Relaxed crystal structures

Zn3BeS4 (R3m), relaxed in r2SCANh:
{"group": "R3m", "cell": {"a": 3.723, "c": 36.581}, "sites": [["Zn", "3a", 0, 0, 0], ["Zn", "3a", 0, 0, 0.247], ["Zn", "3a", 0, 0, 0.4939], ["Be", "3a", 0, 0, 0.7466], ["S", "3a", 0, 0, 0.1836], ["S", "3a", 0, 0, 0.4302], ["S", "3a", 0, 0, 0.6895], ["S", "3a", 0, 0, 0.9366]]}

HgZnS2 (I-42d), relaxed in r2SCANh:
{"group": "I-42d", "cell": {"a": 5.674, "c": 11.147}, "sites": [["Hg", "4a", 0, 0, 0], ["Zn", "4b", 0, 0, 0.5], ["S", "8d", 0.283, 0.25, 0.125]]}

Zn2SnS4 (I-4), relaxed in r2SCANh:
{"group": "I-4", "cell": {"a": 5.368, "c": 10.862}, "sites": [["Sn", "2a", 0, 0, 0], ["Zn", "2b", 0, 0, 0.5], ["Zn", "2c", 0, 0.5, 0.25], ["S", "8g", 0.2618, 0.2477, 0.1316]]}

BeZnP4 (P41), relaxed in r2SCANh:
{"group": "P4_1", "cell": {"a": 4.929, "c": 17.745}, "sites": [["Zn", "4a", 0.1411, 0.1452, 0.05], ["Be", "4a", 0.6395, 0.6693, 0.9468], ["P", "4a", 0.9828, 0.4942, 0.1284], ["P", "4a", 0.9711, 0.5149, 0.8767], ["P", "4a", 0.8004, 0.8052, 0.0549], ["P", "4a", 0.3181, 0.3495, 0.9424]]}

BeZnP4 (P212121), relaxed in r2SCANh:
{"group": "P2_12_12_1", "cell": {"a": 4.956, "b": 4.908, "c": 17.741}, "sites": [["Zn", "4a", 0.9077, 0.6284, 0.1732], ["Be", "4a", 0.4036, 0.153, 0.0702], ["P", "4a", 0.7398, 0.9703, 0.2509], ["P", "4a", 0.7446, 1.0075, 0.9992], ["P", "4a", 0.5653, 0.2875, 0.1783], ["P", "4a", 0.0848, 0.8347, 0.0658]]}

BeZnP4 (C2221), relaxed in r2SCANh:
{"group": "C222_1", "cell": {"a": 6.938, "b": 6.978, "c": 17.84}, "sites": [["Zn", "8c", 0.3988, 0.2442, 0.0524], ["Be", "8c", 0.2433, 0.9019, 0.1994], ["P", "8c", 0.9946, 0.9949, 0.1327], ["P", "8c", 0.4883, 0.9881, 0.131], ["P", "8c", 0.0601, 0.2438, 0.0624], ["P", "8c", 0.7433, 0.0742, 0.1997]]}

Hg2Zn3S5 (C2), relaxed in r2SCANh:
{"group": "C2", "cell": {"a": 12.542, "b": 5.605, "c": 8.789, "beta": 135.08}, "sites": [["Zn", "2a", 0, 0, 0], ["Zn", "4c", 0.6055, -0.0018, 0.4026], ["Hg", "4c", 0.1996, 0.0026, 0.7939], ["S", "4c", 0.0811, 0.249, 0.8856], ["S", "4c", 0.3087, 0.2676, 0.6962], ["S", "2b", 0, 0.7076, 0.5]]}

ZnBe2N2 (I4/mmm), relaxed in r2SCANh:
{"group": "I4/mmm", "cell": {"a": 3.105, "c": 10.403}, "sites": [["Zn", "2a", 0, 0, 0], ["Be", "4d", 0, 0.5, 0.25], ["N", "4e", 0, 0, 0.1737]]}

Hg2Zn3S5 (Imm2), relaxed in r2SCANh:
{"group": "Imm2", "cell": {"a": 3.926, "b": 19.735, "c": 5.637}, "sites": [["Zn", "2a", 0, 0, 0], ["Zn", "4d", 0, 0.2012, -0.0051], ["Hg", "4d", 0, 0.3957, -0.0077], ["S", "2b", 0, 0.5, 0.727], ["S", "4d", 0, 0.2917, 0.7252], ["S", "4d", 0, 0.1002, 0.7804]]}

Hg5Zn7S12 (I-4), relaxed in r2SCANh:
{"group": "I-4", "cell": {"a": 5.62, "c": 33.329}, "sites": [["Zn", "2a", 0, 0, 0], ["Zn", "2b", 0, 0, 0.5], ["Zn", "2c", 0, 0.5, 0.25], ["Zn", "4f", 0, 0.5, 0.9194], ["Zn", "4e", 0, 0, 0.1646], ["Hg", "2d", 0, 0.5, 0.75], ["Hg", "4f", 0, 0.5, 0.0806], ["Hg", "4e", 0, 0, 0.3337], ["S", "8g", 0.2672, 0.2346, 0.038], ["S", "8g", 0.7476, 0.2193, 0.123], ["S", "8g", 0.2153, 0.2485, 0.2077]]}

Hg5Zn7S12 (C2), relaxed in r2SCANh:
{"group": "C2", "cell": {"a": 17.762, "b": 11.11, "c": 5.62, "beta": 108.45}, "sites": [["Zn", "2a", 0, 0, 0], ["Zn", "2a", 0, 0.4994, 0], ["Zn", "2b", 0, 0.2455, 0.5], ["Zn", "4c", 0.1635, 0.001, 0.6619], ["Zn", "4c", 0.3354, 0.2532, 0.8373], ["Hg", "2b", 0, 0.7565, 0.5], ["Hg", "4c", 0.3312, 0.0015, 0.3328], ["Hg", "4c", 0.1644, 0.2477, 0.1595], ["S", "4c", 0.0771, 0.1159, 0.8117], ["S", "4c", 0.4173, 0.1259, 0.1379], ["S", "4c", 0.7505, 0.1278, 0.4618], ["S", "4c", 0.0725, 0.3742, 0.3263], ["S", "4c", 0.4115, 0.3848, 0.6803], ["S", "4c", 0.7386, 0.3748, 0.982]]}

Hg5Zn7S12 (P21), relaxed in r2SCANh:
{"group": "P2_1", "cell": {"a": 7.922, "b": 6.485, "c": 20.493, "beta": 90}, "sites": [["Hg", "2a", 0.1279, 0.0028, 0.0314], ["Hg", "2a", 0.133, 0, 0.36], ["Hg", "2a", 0.1186, -0.0018, 0.697], ["Zn", "2a", 0.3758, -0.0027, 0.1952], ["Hg", "2a", 0.3758, 0.002, 0.5304], ["Hg", "2a", 0.3833, 0.0061, 0.861], ["Zn", "2a", 0.6227, -0.0006, 0.0289], ["Zn", "2a", 0.6242, -0.0016, 0.3559], ["Zn", "2a", 0.6251, -0.0027, 0.6963], ["Zn", "2a", 0.8767, -0.001, 0.1921], ["Zn", "2a", 0.8723, -0.0005, 0.5244], ["Zn", "2a", 0.8691, -0.0008, 0.8607], ["S", "2a", 0.1395, 0.3959, 0.0298], ["S", "2a", 0.144, 0.3931, 0.3665], ["S", "2a", 0.1356, 0.3912, 0.6998], ["S", "2a", 0.3584, 0.3605, 0.1981], ["S", "2a", 0.364, 0.3939, 0.535], ["S", "2a", 0.375, 0.3981, 0.8612], ["S", "2a", 0.6097, 0.3582, 0.0234], ["S", "2a", 0.6115, 0.3579, 0.3542], ["S", "2a", 0.6083, 0.3591, 0.699], ["S", "2a", 0.8898, 0.359, 0.1868], ["S", "2a", 0.8884, 0.3585, 0.5239], ["S", "2a", 0.8726, 0.361, 0.8522]]}
